Relaxed structures: Fm-3m Co2FeGa(111) on Fm-3m Cu(111)

3 cells of Co2FeGa(111) on 7 of Cu(111), with [11-2] along [2-31]; the film is strained by −3.5% and −3.5% in the plane and +3.9% along its normal. The learned potential PET-MAD placed the film on the substrate, for up to three pairs of terminations. DFT then relaxed up to 6 Å on each side of the interface, with the rest of the substrate held and the rest of the film rigid, and the same atoms of each slab alone.

The interface (24 Co, 42 Cu, 12 Fe and 12 Ga atoms), relaxed in r2SCAN+rVV10:
90
Lattice="-1.262 6.5574 0 -5.0479 -4.3716 0 0 0 38.4" pbc="T T F"
Cu -5.047 -1.462 6.824
Cu -2.523 -1.462 6.824
Cu -3.785 0.724 6.824
Cu -1.261 0.724 6.824
Cu -5.047 2.91 6.824
Cu -2.523 2.91 6.824
Cu -1.261 5.095 6.824
Cu -5.048 -2.92 8.851
Cu -3.786 -0.734 8.851
Cu -1.262 -0.734 8.851
Cu -5.048 1.452 8.851
Cu -2.524 1.452 8.851
Cu -3.786 3.638 8.851
Cu -1.262 3.638 8.851
Cu -3.781 -2.184 10.884
Cu -5.043 0.002 10.884
Cu -2.519 0.002 10.884
Cu -6.305 2.188 10.884
Cu -3.781 2.188 10.884
Cu -1.257 2.188 10.884
Cu -2.519 4.374 10.884
Cu -5.072 -1.47 12.94
Cu -2.519 -1.453 12.947
Cu -3.788 0.725 12.905
Cu -1.246 0.713 12.936
Cu -5.05 2.933 12.941
Cu -2.537 2.914 12.949
Cu -1.262 5.086 12.948
Cu -3.818 -0.751 14.929
Cu -2.494 1.414 14.928
Cu -5.03 1.477 14.929
Cu -5.044 -2.929 15.046
Cu -1.209 -0.769 15.029
Cu -1.304 3.602 15.037
Cu -3.782 3.682 15.03
Cu -2.573 -0.085 16.895
Cu -5.062 0.071 16.899
Cu -3.684 2.152 16.893
Cu -3.809 -2.145 17.143
Cu -1.281 2.105 17.141
Cu -6.226 2.171 17.141
Cu -2.508 4.353 17.762
Co -5.412 -0.885 18.942
Co -1.576 0.079 18.941
Co -4.325 2.923 18.942
Fe -3.275 -1.424 19.63
Fe -5.864 1.343 19.623
Fe -2.173 2.2 19.629
Co -5.033 -2.937 20.372
Co -3.772 0.707 20.462
Co -2.508 4.35 20.458
Ga -5.448 -0.761 21.36
Ga -1.663 -0.012 21.358
Ga -4.203 2.893 21.359
Co -3.35 -1.483 22.162
Co -5.878 1.437 22.161
Co -2.086 2.166 22.161
Fe -5.033 -2.937 23.011
Fe -3.771 0.706 22.993
Fe -2.509 4.35 23.001
Co -5.453 -0.75 23.827
Co -1.668 -0.022 23.827
Co -4.191 2.891 23.827
Ga -3.35 -1.48 24.662
Ga -5.874 1.435 24.662
Ga -2.088 2.163 24.662
Co -5.033 -2.937 25.509
Co -3.771 0.706 25.509
Co -2.509 4.349 25.509
Fe -5.454 -0.751 26.357
Fe -1.668 -0.023 26.357
Fe -4.191 2.892 26.357
Co -3.35 -1.48 27.205
Co -5.874 1.435 27.205
Co -2.088 2.163 27.205
Ga -5.033 -2.937 28.053
Ga -3.771 0.706 28.053
Ga -2.509 4.349 28.053
Co -5.454 -0.751 28.901
Co -1.668 -0.023 28.901
Co -4.191 2.892 28.901
Fe -3.35 -1.48 29.748
Fe -5.874 1.435 29.748
Fe -2.088 2.163 29.748
Co -5.033 -2.937 30.596
Co -3.771 0.706 30.596
Co -2.509 4.349 30.596
Ga -5.454 -0.751 31.444
Ga -1.668 -0.023 31.444
Ga -4.191 2.892 31.444

The strained slab of Fm-3m Co2FeGa(111) alone (24 Co, 12 Fe and 12 Ga atoms), relaxed in r2SCAN+rVV10:
48
Lattice="-1.262 6.5574 0 -5.0479 -4.3716 0 0 0 25.92" pbc="T T F"
Co -5.47 -0.747 6.714
Co -1.684 -0.018 6.714
Co -4.208 2.896 6.714
Fe -3.367 -1.475 7.613
Fe -5.891 1.439 7.613
Fe -2.105 2.168 7.613
Co -5.049 -2.933 8.264
Co -3.787 0.71 8.264
Co -2.525 4.353 8.264
Ga -5.47 -0.747 9.199
Ga -1.684 -0.018 9.199
Ga -4.208 2.896 9.199
Co -3.366 -1.476 10.042
Co -5.89 1.439 10.042
Co -2.104 2.167 10.042
Fe -5.048 -2.933 10.875
Fe -3.786 0.71 10.875
Fe -2.524 4.353 10.875
Co -5.468 -0.747 11.691
Co -1.682 -0.019 11.691
Co -4.206 2.896 11.691
Ga -3.365 -1.476 12.536
Ga -5.888 1.438 12.536
Ga -2.103 2.167 12.536
Co -5.047 -2.933 13.384
Co -3.785 0.71 13.384
Co -2.523 4.353 13.384
Fe -5.468 -0.747 14.232
Fe -1.682 -0.019 14.232
Fe -4.206 2.896 14.232
Co -3.365 -1.476 15.079
Co -5.888 1.438 15.079
Co -2.103 2.167 15.079
Ga -5.047 -2.933 15.927
Ga -3.785 0.71 15.927
Ga -2.523 4.353 15.927
Co -5.468 -0.747 16.775
Co -1.682 -0.019 16.775
Co -4.206 2.896 16.775
Fe -3.365 -1.476 17.623
Fe -5.888 1.438 17.623
Fe -2.103 2.167 17.623
Co -5.047 -2.933 18.471
Co -3.785 0.71 18.471
Co -2.523 4.353 18.471
Ga -5.468 -0.747 19.319
Ga -1.682 -0.019 19.319
Ga -4.206 2.896 19.319

The interface (24 Co, 42 Cu, 12 Fe and 12 Ga atoms), relaxed in r2SCAN+rVV10:
90
Lattice="-1.262 6.5574 0 -5.0479 -4.3716 0 0 0 38.4" pbc="T T F"
Cu -5.047 -1.462 6.788
Cu -2.523 -1.462 6.788
Cu -3.785 0.724 6.788
Cu -1.261 0.724 6.788
Cu -5.047 2.91 6.788
Cu -2.523 2.91 6.788
Cu -1.261 5.095 6.788
Cu -5.048 -2.92 8.815
Cu -3.786 -0.734 8.815
Cu -1.262 -0.734 8.815
Cu -5.048 1.452 8.815
Cu -2.524 1.452 8.815
Cu -3.786 3.638 8.815
Cu -1.262 3.638 8.815
Cu -3.781 -2.184 10.848
Cu -5.043 0.002 10.848
Cu -2.519 0.002 10.848
Cu -6.305 2.188 10.848
Cu -3.781 2.188 10.848
Cu -1.257 2.188 10.848
Cu -2.519 4.374 10.848
Cu -5.046 -1.453 12.869
Cu -2.503 -1.465 12.91
Cu -3.798 0.734 12.908
Cu -1.281 0.72 12.909
Cu -5.039 2.93 12.906
Cu -2.517 2.906 12.907
Cu -1.261 5.126 12.912
Cu -5.072 -2.923 14.897
Cu -3.76 -0.748 14.899
Cu -1.246 3.672 14.9
Cu -1.258 -0.731 15.05
Cu -2.57 1.423 14.993
Cu -5.043 1.521 14.992
Cu -3.722 3.61 14.991
Cu -3.813 -2.233 16.842
Cu -4.978 0.004 16.854
Cu -1.283 2.246 16.851
Cu -5.06 -4.293 17.122
Cu -2.572 -0.042 17.13
Cu -2.452 4.354 17.134
Cu -3.788 2.197 17.764
Ga -2.894 -2.078 18.947
Ga -5.595 0.752 18.946
Ga -1.645 1.37 18.952
Co -4.568 -3.6 19.701
Co -3.436 0.06 19.697
Co -2.124 3.584 19.701
Fe -5.058 -1.443 20.522
Fe -1.273 -0.714 20.485
Fe -3.796 2.2 20.559
Co -2.946 -2.159 21.366
Co -5.494 0.743 21.365
Co -1.685 1.458 21.369
Ga -4.632 -3.627 22.21
Ga -3.38 0.017 22.209
Ga -2.113 3.653 22.211
Co -5.057 -1.443 23.047
Co -1.272 -0.713 23.042
Co -3.795 2.2 23.048
Fe -2.954 -2.169 23.878
Fe -5.481 0.744 23.878
Fe -1.691 1.47 23.879
Co -4.639 -3.627 24.7
Co -3.377 0.016 24.7
Co -2.115 3.659 24.7
Ga -5.059 -1.441 25.548
Ga -1.274 -0.713 25.548
Ga -3.797 2.202 25.548
Co -2.956 -2.17 26.395
Co -5.48 0.744 26.395
Co -1.694 1.473 26.395
Fe -4.639 -3.627 27.243
Fe -3.377 0.016 27.243
Fe -2.115 3.659 27.243
Co -5.059 -1.441 28.091
Co -1.274 -0.713 28.091
Co -3.797 2.202 28.091
Ga -2.956 -2.17 28.939
Ga -5.48 0.744 28.939
Ga -1.694 1.473 28.939
Co -4.639 -3.627 29.787
Co -3.377 0.016 29.787
Co -2.115 3.659 29.787
Fe -5.059 -1.441 30.634
Fe -1.274 -0.713 30.634
Fe -3.797 2.202 30.634
Co -2.956 -2.17 31.482
Co -5.48 0.744 31.482
Co -1.694 1.473 31.482

The strained slab of Fm-3m Co2FeGa(111) alone (24 Co, 12 Fe and 12 Ga atoms), relaxed in r2SCAN+rVV10:
48
Lattice="-1.262 6.5574 0 -5.0479 -4.3716 0 0 0 25.92" pbc="T T F"
Ga -2.967 -2.168 6.751
Ga -5.491 0.746 6.751
Ga -1.705 1.475 6.75
Co -4.649 -3.625 7.621
Co -3.387 0.017 7.621
Co -2.125 3.66 7.621
Fe -5.071 -1.439 8.294
Fe -1.285 -0.711 8.294
Fe -3.809 2.204 8.294
Co -2.968 -2.168 9.227
Co -5.492 0.746 9.227
Co -1.706 1.475 9.227
Ga -4.651 -3.625 10.063
Ga -3.389 0.018 10.063
Ga -2.127 3.661 10.063
Co -5.071 -1.439 10.882
Co -1.286 -0.711 10.882
Co -3.809 2.204 10.882
Fe -2.969 -2.167 11.71
Fe -5.493 0.747 11.71
Fe -1.707 1.476 11.71
Co -4.653 -3.624 12.536
Co -3.391 0.019 12.536
Co -2.129 3.662 12.536
Ga -5.074 -1.438 13.384
Ga -1.288 -0.71 13.384
Ga -3.812 2.205 13.384
Co -2.97 -2.167 14.232
Co -5.494 0.747 14.232
Co -1.708 1.476 14.232
Fe -4.653 -3.624 15.079
Fe -3.391 0.019 15.079
Fe -2.129 3.662 15.079
Co -5.074 -1.438 15.927
Co -1.288 -0.71 15.927
Co -3.812 2.205 15.927
Ga -2.97 -2.167 16.775
Ga -5.494 0.747 16.775
Ga -1.708 1.476 16.775
Co -4.653 -3.624 17.623
Co -3.391 0.019 17.623
Co -2.129 3.662 17.623
Fe -5.074 -1.438 18.471
Fe -1.288 -0.71 18.471
Fe -3.812 2.205 18.471
Co -2.97 -2.167 19.319
Co -5.494 0.747 19.319
Co -1.708 1.476 19.319
